Relaxed crystal structures

Sc2Ir3Al9 (Cmcm), relaxed in r2SCAN:
{"group": "Cmcm", "cell": {"a": 12.848, "b": 7.461, "c": 9.272}, "sites": [["Sc", "8g", 0.1617, 0.1665, 0.25], ["Ir", "4a", 0, 0, 0], ["Ir", "8e", 0.3277, 0, 0], ["Al", "4c", 0, 0.8745, 0.25], ["Al", "8f", 0, 0.3316, 0.0567], ["Al", "8g", 0.1063, 0.554, 0.25], ["Al", "16h", 0.168, 0.1669, 0.5758]]}

Sc2Co3Al9 (C2/c), relaxed in r2SCAN:
{"group": "C2/c", "cell": {"a": 12.591, "b": 7.225, "c": 9.936, "beta": 114.83}, "sites": [["Sc", "8f", 0.3304, 0.9168, 0.2504], ["Co", "4c", 0.25, 0.25, 0], ["Co", "8f", 0.0862, 0.7423, 0.0006], ["Al", "4e", 0, 0.1419, 0.25], ["Al", "8f", 0.1098, 0.8095, 0.2477], ["Al", "8f", 0.8991, 0.9135, 0.9511], ["Al", "8f", 0.2282, 0.9143, 0.9296], ["Al", "8f", 0.5592, 0.9223, 0.9268]]}
